Relaxed surfaces of Ge11Ga3Zr8TeBi (Amm2)

Miller indices refer to the conventional cell with roughly a = 3.8 Å, b = 3.8 Å, c = 62.8 Å. A slab's termination, or an adsorbate's site, needn't be the most stable one. Unless it was free, the lattice is the bulk crystal's, which may come from another functional.

A (108) slab (4 Bi, 12 Ga, 44 Ge, 4 Te and 32 Zr atoms), relaxed in r2SCAN with the first 36 atoms held:
96
Lattice="3.8391 0 0 1.9196 34.904 0 0 0 28.0725" pbc="T T F"
Ga 3.839 29.934 11.552
Ga 1.92 21.515 11.7
Zr 1.92 9.119 12.035
Zr 3.839 0.625 12.148
Zr 3.839 13.832 12.205
Zr 3.839 27.111 12.297
Zr 1.92 5.459 12.375
Zr 1.92 18.728 12.463
Zr 1.92 31.943 12.524
Zr 3.839 23.536 12.678
Ge 3.839 11.084 12.986
Ge 1.92 2.624 13.115
Ge 1.92 29.113 13.265
Ge 3.839 7.61 13.416
Ge 3.839 20.671 13.403
Ge 3.839 34.136 13.585
Bi 3.839 16.889 13.684
Ge 1.92 25.714 13.731
Ge 3.839 5.16 14.341
Te 1.92 14.114 14.452
Ge 3.839 31.654 14.494
Ge 1.92 23.227 14.639
Ge 1.92 10.267 14.701
Ga 3.839 1.795 14.824
Ga 3.839 28.279 14.972
Ga 1.92 19.86 15.121
Zr 1.92 7.464 15.456
Zr 3.839 12.177 15.625
Zr 1.92 33.874 15.568
Zr 3.839 25.456 15.717
Zr 1.92 3.804 15.796
Zr 1.92 17.073 15.883
Zr 1.92 30.289 15.944
Zr 3.839 21.881 16.098
Ge 3.839 9.429 16.407
Ge 1.92 0.969 16.535
Te 1.92 17.512 7.476
Ge 3.839 8.944 7.602
Ge 1.92 0.433 7.756
Ge 1.92 13.49 7.854
Ge 1.92 26.911 7.909
Ga 3.839 5.148 8.151
Ga 3.839 31.611 8.323
Ga 1.92 23.162 8.41
Zr 3.839 2.215 8.747
Zr 1.92 10.776 8.684
Zr 3.839 15.606 8.755
Zr 3.839 28.684 8.894
Zr 1.92 7.248 8.957
Zr 1.92 20.355 8.995
Zr 1.92 33.679 9.098
Zr 3.839 25.257 9.253
Ge 1.92 4.19 9.545
Ge 3.839 12.816 9.466
Ge 1.92 30.663 9.716
Ge 3.839 22.265 9.89
Ge 3.839 9.209 10.046
Ge 1.92 0.822 10.205
Bi 3.839 18.562 10.19
Ge 1.92 27.295 10.356
Ge 3.839 6.762 10.877
Te 1.92 15.768 10.99
Ge 3.839 33.262 11.036
Ge 1.92 24.83 11.18
Ge 1.92 11.916 11.299
Ga 3.839 3.454 11.404
Ge 1.92 27.465 16.692
Ge 3.839 19.005 16.811
Ge 3.839 6.015 16.866
Ge 3.839 32.563 17.063
Ge 1.92 24.12 17.211
Bi 3.839 15.269 17.267
Ge 3.839 3.597 17.74
Ge 3.839 30.114 17.894
Te 1.92 12.476 17.974
Ge 1.92 21.663 18.036
Ga 3.839 0.199 18.277
Ge 1.92 8.539 18.27
Ga 3.839 26.676 18.428
Ga 1.92 18.235 18.629
Zr 1.92 5.741 18.853
Zr 3.839 10.501 18.986
Zr 1.92 32.226 19.021
Zr 1.92 2.221 19.218
Zr 3.839 23.791 19.183
Zr 1.92 28.707 19.374
Zr 1.92 15.288 19.517
Zr 3.839 20.251 19.517
Ge 3.839 7.857 19.889
Ge 3.839 34.389 19.866
Ge 1.92 25.969 20.02
Ge 3.839 17.384 20.094
Ge 3.839 4.023 20.18
Ge 3.839 30.494 20.344
Ge 1.92 22.044 20.482
Bi 3.839 13.094 20.787

A (015) slab (3 Bi, 9 Ga, 33 Ge, 3 Te and 24 Zr atoms), relaxed in r2SCAN with the first 29 atoms held:
72
Lattice="3.7998 0 0 0 32.8541 0 0 0 26.2533" pbc="T T F"
Ge 0 31.2 11.064
Ge 1.9 11.135 11.172
Te 1.9 16.905 11.416
Ge 0 23.497 11.41
Ge 1.9 3.365 11.538
Zr 0 8.971 11.833
Ge 1.9 28.475 11.896
Zr 0 1.236 12.188
Ge 1.9 20.685 12.269
Zr 1.9 13.761 12.377
Zr 0 26.343 12.548
Zr 1.9 6.052 12.724
Zr 0 18.645 12.892
Ga 0 11.679 13.013
Zr 1.9 31.16 13.083
Ga 0 3.932 13.372
Zr 1.9 23.333 13.467
Ga 0 29.038 13.732
Ge 1.9 8.982 13.837
Bi 0 15.396 13.884
Ge 0 21.235 14.108
Ge 1.9 1.225 14.199
Ge 0 7.218 14.375
Ge 1.9 26.342 14.555
Ge 0 32.321 14.736
Ge 1.9 12.257 14.843
Te 1.9 18.026 15.088
Ge 0 24.618 15.082
Ge 1.9 4.486 15.21
Ge 1.9 9.991 7.636
Te 1.9 15.694 7.649
Ge 1.9 2.295 8.005
Zr 0 7.966 8.251
Ge 1.9 27.411 8.353
Zr 0 0.254 8.607
Ge 1.9 19.654 8.599
Zr 1.9 12.6 8.662
Zr 0 25.365 8.959
Zr 1.9 4.907 9.133
Zr 0 17.393 9.201
Ga 0 10.56 9.332
Zr 1.9 30.017 9.507
Ga 0 2.828 9.697
Zr 1.9 22.16 9.927
Ga 0 27.928 10.047
Bi 0 14.251 10.134
Ge 1.9 7.845 10.158
Ge 0 20.046 10.314
Ge 1.9 0.112 10.514
Ge 0 6.074 10.71
Ge 1.9 25.221 10.866
Zr 0 10.106 15.473
Ge 1.9 29.539 15.633
Zr 0 2.332 15.83
Ge 1.9 21.845 16.08
Zr 1.9 15.154 16.155
Zr 0 27.415 16.196
Zr 1.9 7.286 16.346
Ga 0 12.994 16.411
Zr 0 19.789 16.473
Zr 1.9 32.392 16.712
Ga 0 5.104 16.879
Zr 1.9 24.52 17.081
Ga 0 30.242 17.232
Ge 1.9 10.158 17.633
Bi 0 16.976 17.842
Ge 0 22.276 17.784
Ge 1.9 2.426 17.996
Ge 0 8.602 18.065
Ge 0 0.866 18.437
Ge 1.9 27.489 18.395
Ge 0 25.909 18.722

A (104) slab (3 Bi, 9 Ga, 33 Ge, 3 Te and 24 Zr atoms), relaxed in r2SCAN with the first 28 atoms held:
72
Lattice="3.8391 0 0 1.9196 32.3269 0 0 0 27.0062" pbc="T T F"
Zr 1.92 5.894 11.558
Zr 3.839 22.732 11.721
Te 1.92 14.793 11.755
Ge 3.839 31.051 11.779
Ge 3.839 8.216 12.12
Ge 1.92 25.084 12.29
Zr 3.839 1.121 12.358
Zr 1.92 17.988 12.528
Ge 1.92 11.085 12.814
Ge 1.92 3.28 12.88
Ge 3.839 20.086 13.036
Ga 3.839 27.854 12.96
Zr 3.839 13.148 13.312
Ge 3.839 6.018 13.542
Zr 1.92 30.024 13.485
Ge 1.92 22.845 13.703
Ge 1.92 0.064 14.057
Zr 1.92 8.506 14.144
Bi 3.839 16.449 14.111
Zr 3.839 25.252 14.285
Ga 3.839 2.831 14.726
Ge 3.839 10.628 14.658
Ge 1.92 27.414 14.808
Ga 1.92 19.657 14.887
Zr 1.92 5.001 15.251
Te 1.92 13.899 15.449
Zr 3.839 21.839 15.414
Ge 3.839 30.158 15.472
Ga 1.92 21.602 7.59
Te 1.92 15.751 7.944
Ge 1.92 0.073 8.12
Zr 3.839 23.701 8.14
Ge 1.92 25.708 8.472
Zr 3.839 1.993 8.744
Zr 1.92 18.87 8.771
Ge 1.92 11.897 9.116
Ge 3.839 20.93 9.182
Ge 1.92 4.073 9.272
Ga 3.839 28.855 9.461
Zr 3.839 14.154 9.588
Ge 3.839 7.284 9.842
Zr 1.92 31.027 9.786
Ge 1.92 23.736 10.057
Bi 3.839 17.378 10.341
Ge 1.92 1.022 10.431
Zr 1.92 9.376 10.48
Zr 3.839 26.122 10.529
Ge 3.839 11.564 10.829
Ga 3.839 3.757 11.013
Ga 1.92 20.533 11.114
Ge 1.92 28.279 11.075
Ge 3.839 7.361 15.829
Ge 1.92 24.222 15.917
Zr 3.839 0.133 16.092
Zr 1.92 16.962 16.327
Ge 3.839 19.086 16.485
Ge 1.92 2.288 16.666
Ge 1.92 10.149 16.679
Ga 3.839 26.992 16.68
Zr 3.839 12.223 16.929
Ge 3.839 5.154 17.169
Zr 1.92 29.141 17.202
Ge 1.92 22.327 17.528
Zr 1.92 7.562 17.843
Zr 3.839 24.365 17.841
Ge 3.839 31.139 17.77
Bi 3.839 15.147 18.067
Ga 3.839 2.112 18.402
Ge 3.839 9.86 18.407
Ge 1.92 26.542 18.39
Zr 1.92 4.23 18.846
Ge 3.839 6.139 19.464

A (102) slab (3 Bi, 9 Ga, 33 Ge, 3 Te and 24 Zr atoms), relaxed in r2SCAN with the first 28 atoms held:
72
Lattice="3.8391 0 0 1.9196 31.6498 0 0 0 27.1431" pbc="T T F"
Ge 3.839 9.112 11.529
Zr 3.839 25.043 11.542
Zr 1.92 11.653 11.836
Ge 1.92 27.445 11.832
Ge 3.839 13.82 12.098
Ga 3.839 30.274 12.174
Zr 3.839 0.841 12.443
Te 1.92 17.162 12.503
Ge 1.92 3.259 12.735
Zr 1.92 20.426 12.897
Ga 3.839 6.085 13.077
Ge 3.839 22.569 13.156
Zr 1.92 8.301 13.345
Ge 1.92 25.387 13.497
Ge 3.839 10.673 13.632
Zr 3.839 27.846 13.795
Ge 1.92 13.604 13.986
Ge 1.92 30.053 14.061
Zr 3.839 15.71 14.241
Ge 1.92 1.206 14.4
Bi 3.839 19.082 14.648
Zr 3.839 3.654 14.697
Ge 1.92 5.859 14.963
Ga 1.92 22.358 15.045
Ge 3.839 8.655 15.301
Zr 3.839 24.587 15.314
Zr 1.92 11.197 15.609
Ge 1.92 26.989 15.605
Ga 1.92 23.46 7.575
Zr 3.839 25.605 7.869
Ge 1.92 27.634 7.966
Ga 3.839 30.926 8.507
Te 1.92 17.669 8.615
Zr 3.839 1.412 8.777
Ge 1.92 3.438 8.865
Zr 1.92 20.871 9.072
Ge 3.839 22.963 9.227
Ga 3.839 6.732 9.384
Zr 1.92 8.884 9.668
Ge 3.839 10.917 9.79
Ge 1.92 25.864 9.771
Zr 3.839 28.288 9.963
Ge 1.92 30.501 10.21
Ge 1.92 14.068 10.324
Zr 3.839 16.269 10.443
Ge 1.92 1.672 10.676
Bi 3.839 19.56 10.797
Zr 3.839 4.093 10.865
Ge 1.92 6.302 11.073
Ga 1.92 22.793 11.204
Ge 3.839 13.372 15.844
Ga 3.839 29.811 15.993
Zr 3.839 0.396 16.319
Te 1.92 16.735 16.361
Ge 1.92 2.825 16.46
Ge 3.839 21.989 16.706
Zr 1.92 19.862 16.793
Ga 3.839 5.657 16.875
Zr 1.92 7.882 17.194
Ge 3.839 10.226 17.33
Ge 1.92 25.262 17.387
Zr 3.839 27.335 17.482
Ge 1.92 29.498 17.714
Ge 1.92 13.129 17.878
Zr 3.839 15.198 17.959
Ge 1.92 1.141 18.311
Zr 3.839 3.186 18.361
Ge 1.92 5.337 18.6
Bi 3.839 18.256 18.75
Ge 3.839 8.597 19.204
Zr 1.92 10.69 19.214
Ge 3.839 12.919 19.635
